Relaxed surfaces of TiSnCu (P63mc)

Miller indices refer to the conventional cell with roughly a = 4.4 Å, c = 6.0 Å. A slab's termination, or an adsorbate's site, needn't be the most stable one. Unless it was free, the lattice is the bulk crystal's, which may come from another functional.

A (10-12) slab (12 Cu, 12 Sn and 12 Ti atoms, net moment 0.3 μB), relaxed in r2SCAN+rVV10 with the first 12 atoms held:
36
Lattice="4.3592 0 0 0 9.6664 0 0 0 27.5007" pbc="T T F"
Sn 0 6.677 12.065
Cu 2.18 2.027 12.293
Ti 0 3.793 12.488
Ti 2.18 8.627 12.488
Sn 0 0.861 12.85
Cu 2.18 5.877 13.079
Sn 2.18 3.729 14.422
Cu 0 8.744 14.65
Ti 2.18 0.845 14.845
Ti 0 5.678 14.845
Sn 2.18 7.579 15.208
Cu 0 2.928 15.436
Sn 0 2.924 7.281
Sn 0 6.685 7.804
Cu 2.18 7.997 7.759
Ti 0 0.035 7.905
Ti 2.18 4.835 7.85
Cu 2.18 2.152 8.416
Sn 2.18 9.647 9.74
Cu 0 5.028 9.842
Ti 0 1.905 10.131
Ti 2.18 6.693 10.098
Sn 2.18 3.839 10.53
Cu 0 8.846 10.759
Sn 0 0.794 16.782
Cu 2.18 5.935 17.15
Ti 2.18 2.75 17.224
Ti 0 7.638 17.24
Sn 0 4.629 17.528
Cu 2.18 9.553 17.81
Cu 0 2.562 19.049
Ti 2.18 4.511 19.454
Sn 2.18 7.516 19.451
Ti 0 9.452 19.486
Cu 0 6.177 19.638
Sn 2.18 1.663 20.084

A (10-12) slab (24 Cu, 24 Sn and 24 Ti atoms, net moment 1.1 μB), relaxed in r2SCAN+rVV10 with the first 28 atoms held:
72
Lattice="4.3592 0 0 0 19.3328 0 0 0 28.8438" pbc="T T F"
Sn 0 0.861 11.836
Sn 0 10.528 11.836
Cu 2.18 5.877 12.065
Cu 2.18 15.543 12.065
Sn 2.18 3.729 13.408
Sn 2.18 13.395 13.408
Cu 0 8.744 13.636
Cu 0 18.411 13.636
Ti 2.18 0.845 13.831
Ti 0 5.678 13.831
Ti 2.18 10.511 13.831
Ti 0 15.344 13.831
Sn 2.18 7.579 14.193
Sn 2.18 17.245 14.193
Cu 0 2.928 14.422
Cu 0 12.595 14.422
Sn 0 0.78 15.765
Sn 0 10.446 15.765
Cu 2.18 5.796 15.993
Cu 2.18 15.462 15.993
Ti 2.18 2.729 16.188
Ti 0 7.562 16.188
Ti 2.18 12.396 16.188
Ti 0 17.229 16.188
Sn 0 4.63 16.551
Sn 0 14.297 16.551
Cu 2.18 9.646 16.779
Cu 2.18 19.312 16.779
Cu 2.18 1.868 7.68
Sn 2.18 18.828 8.341
Sn 2.18 9.617 8.587
Ti 0 1.724 9.116
Cu 0 5.155 9.096
Sn 2.18 13.325 9.138
Cu 0 14.636 9.096
Sn 2.18 3.822 9.215
Ti 0 11.509 9.175
Ti 2.18 16.252 9.244
Ti 2.18 6.778 9.261
Cu 0 8.844 9.718
Cu 0 18.503 9.768
Sn 0 6.736 11.124
Sn 0 16.326 11.068
Cu 2.18 2.143 11.247
Cu 2.18 11.738 11.216
Ti 0 3.767 11.398
Ti 0 13.389 11.444
Ti 2.18 18.263 11.418
Ti 2.18 8.625 11.472
Sn 2.18 7.51 18.124
Sn 2.18 17.17 18.118
Cu 0 2.982 18.492
Cu 0 12.648 18.492
Ti 2.18 4.688 18.582
Ti 0 9.45 18.564
Ti 2.18 14.339 18.622
Ti 0 19.135 18.56
Sn 2.18 1.676 18.872
Sn 2.18 11.372 18.872
Cu 0 6.588 19.146
Cu 0 16.296 19.161
Cu 2.18 9.277 20.349
Cu 2.18 18.934 20.387
Ti 0 11.18 20.736
Sn 0 14.181 20.698
Ti 0 1.548 20.794
Sn 0 4.559 20.802
Ti 2.18 6.488 20.825
Ti 2.18 16.153 20.815
Cu 2.18 3.222 20.982
Sn 0 8.361 21.43
Sn 0 18.029 21.423

A (0001) slab (8 Cu, 8 Sn and 8 Ti atoms, net moment 0.5 μB), relaxed in r2SCAN+rVV10 with the first 10 atoms held:
24
Lattice="4.3592 0 0 0 7.5503 0 0 0 26.7719" pbc="T T F"
Sn 0 2.517 11.838
Sn 2.18 6.292 11.838
Cu 2.18 1.258 12.131
Cu 0 5.034 12.131
Ti 0 0 13.386
Ti 2.18 3.775 13.386
Sn 2.18 1.258 14.856
Sn 0 5.034 14.856
Cu 0 2.517 15.149
Cu 2.18 6.292 15.149
Ti 2.18 3.7 7.659
Sn 0 5.157 8.48
Sn 2.18 1.171 8.555
Cu 0 2.56 9.189
Cu 2.18 6.266 9.23
Ti 0 0.015 10.309
Ti 2.18 3.775 10.33
Ti 2.18 3.772 16.428
Ti 0 7.548 16.419
Cu 0 5.065 17.532
Cu 2.18 1.227 17.594
Sn 0 2.598 18.105
Sn 2.18 6.192 18.205
Ti 0 0.068 19.104

A (11-20) slab (12 Cu, 12 Sn and 12 Ti atoms), relaxed in r2SCAN+rVV10:
36
Lattice="6.036 0 0 0 7.5503 0 0 0 25.5979" pbc="T T F"
Sn 4.58 2.403 7.121
Sn 1.562 5.146 7.121
Cu 1.68 2.479 7.312
Cu 4.698 5.072 7.312
Ti 3.069 0.022 7.549
Ti 0.051 7.528 7.549
Ti 3.065 3.745 9.349
Ti 0.047 3.805 9.349
Cu 4.793 1.301 9.494
Cu 1.775 6.249 9.494
Sn 1.504 1.275 9.588
Sn 4.522 6.275 9.588
Ti 3.065 0.005 11.723
Cu 1.865 2.518 11.749
Sn 4.537 2.538 11.669
Sn 1.519 5.012 11.669
Cu 4.883 5.033 11.749
Ti 0.047 7.545 11.723
Cu 4.883 1.258 13.849
Cu 1.865 6.293 13.849
Sn 1.519 1.237 13.929
Ti 0.047 3.77 13.875
Ti 3.065 3.78 13.875
Sn 4.537 6.313 13.929
Sn 4.522 2.5 16.01
Sn 1.504 5.05 16.01
Cu 1.775 2.474 16.104
Cu 4.793 5.076 16.104
Ti 0.047 0.03 16.249
Ti 3.065 7.521 16.249
Ti 0.051 3.753 18.049
Ti 3.069 3.798 18.049
Cu 4.698 1.296 18.286
Cu 1.68 6.254 18.286
Sn 1.562 1.372 18.477
Sn 4.58 6.18 18.477

A (10-13) slab (24 Cu, 24 Sn and 24 Ti atoms, net moment 0.3 μB), relaxed in r2SCAN+rVV10 with the first 30 atoms held:
72
Lattice="8.7183 0 0 2.1796 12.8335 0 0 0 25.3534" pbc="T T F"
Sn 4.359 8.174 10.719
Sn 8.718 8.174 10.719
Ti 4.359 5.225 10.901
Ti 8.718 5.225 10.901
Sn 4.359 2.313 11.015
Sn 8.718 2.313 11.015
Ti 2.18 0.474 11.789
Ti 6.539 0.474 11.789
Cu 2.18 3.286 11.865
Cu 6.539 3.286 11.865
Cu 4.359 10.258 12.161
Cu 8.718 10.258 12.161
Sn 2.18 11.506 12.494
Sn 6.539 11.506 12.494
Ti 2.18 8.557 12.677
Ti 6.539 8.557 12.677
Sn 2.18 5.644 12.79
Sn 6.539 5.644 12.79
Ti 4.359 3.806 13.564
Ti 8.718 3.806 13.564
Cu 4.359 6.617 13.64
Cu 8.718 6.617 13.64
Cu 4.359 0.756 13.936
Cu 8.718 0.756 13.936
Sn 2.18 2.004 14.27
Sn 6.539 2.004 14.27
Ti 4.359 11.888 14.452
Ti 8.718 11.888 14.452
Sn 4.359 8.976 14.566
Sn 8.718 8.976 14.566
Sn 2.174 8.432 7.354
Sn 6.538 8.361 7.634
Ti 2.179 11.212 7.608
Ti 4.328 6.676 8.325
Ti 8.773 6.683 8.332
Cu 4.317 9.488 8.421
Cu 8.75 9.495 8.421
Sn 2.186 4.857 8.625
Sn 6.543 4.889 8.621
Cu 8.718 3.565 8.742
Cu 4.37 3.567 8.753
Sn 4.456 12.009 8.942
Sn 8.605 12.027 8.893
Ti 2.165 2.011 9.211
Ti 6.544 2.014 9.209
Ti 2.175 10.04 9.991
Ti 6.539 10.047 9.98
Cu 2.165 12.713 10.099
Cu 6.541 12.747 10.181
Cu 6.537 6.882 10.313
Cu 2.179 6.824 10.38
Cu 2.181 10.177 15.228
Ti 6.539 7.095 15.341
Ti 2.178 7.114 15.361
Cu 6.541 10.084 15.367
Ti 4.373 2.362 16.124
Ti 8.707 2.365 16.125
Sn 4.301 5.202 16.148
Sn 8.777 5.204 16.167
Cu 2.18 3.677 16.319
Cu 6.54 3.73 16.366
Sn 2.19 12.401 16.618
Sn 6.531 12.381 16.579
Cu 2.183 1.022 16.726
Cu 6.538 0.983 16.708
Cu 4.396 7.654 16.976
Cu 8.691 7.663 16.973
Ti 4.338 10.494 17.007
Ti 8.77 10.501 17.008
Sn 2.184 8.769 17.746
Ti 6.541 5.962 17.783
Sn 6.546 8.793 17.925

A (11-24) slab (20 Cu, 20 Sn and 20 Ti atoms), relaxed in r2SCAN+rVV10 with the first 24 atoms held:
60
Lattice="7.5503 0 0 0 10.6039 0 0 0 26.1065" pbc="T T F"
Sn 2.517 1.007 11.072
Ti 3.775 3.636 11.104
Sn 5.034 6.309 11.072
Ti 3.775 8.938 11.104
Cu 5.034 0.841 11.313
Cu 2.517 6.142 11.313
Ti 0 0.126 12.345
Sn 6.292 2.799 12.313
Ti 0 5.428 12.345
Sn 1.258 8.101 12.313
Cu 1.258 2.633 12.553
Cu 6.292 7.934 12.553
Ti 3.775 1.918 13.585
Sn 2.517 4.591 13.553
Ti 3.775 7.22 13.585
Sn 5.034 9.893 13.553
Cu 5.034 4.425 13.794
Cu 2.517 9.726 13.794
Sn 1.258 1.081 14.794
Ti 0 3.71 14.826
Sn 6.292 6.383 14.794
Ti 0 9.012 14.826
Cu 6.292 0.915 15.035
Cu 1.258 6.217 15.035
Sn 1.234 0.913 7.22
Sn 6.316 6.216 7.22
Ti 7.471 3.528 7.584
Ti 0.079 8.83 7.583
Cu 6.286 0.701 7.787
Cu 1.264 6.003 7.787
Sn 4.899 2.752 8.336
Sn 2.651 8.054 8.336
Ti 3.704 0.059 8.638
Ti 3.846 5.361 8.639
Cu 2.433 2.51 8.846
Cu 5.117 7.812 8.846
Ti 7.523 1.909 9.857
Sn 1.271 4.512 9.877
Ti 0.028 7.211 9.857
Sn 6.279 9.814 9.877
Cu 6.238 4.289 10.032
Cu 1.312 9.592 10.031
Sn 5.051 2.878 16.017
Sn 2.499 8.18 16.017
Ti 3.802 0.145 16.067
Ti 3.748 5.447 16.067
Cu 2.496 2.776 16.252
Cu 5.054 8.076 16.253
Cu 6.21 4.842 17.171
Cu 1.339 10.141 17.171
Ti 0.038 2.049 17.283
Ti 7.513 7.351 17.283
Sn 1.172 4.682 17.47
Sn 6.376 9.983 17.47
Cu 5.027 1.428 18.186
Cu 2.522 6.732 18.186
Ti 3.76 3.906 18.357
Ti 3.789 9.208 18.359
Sn 2.508 1.25 18.694
Sn 5.04 6.553 18.695
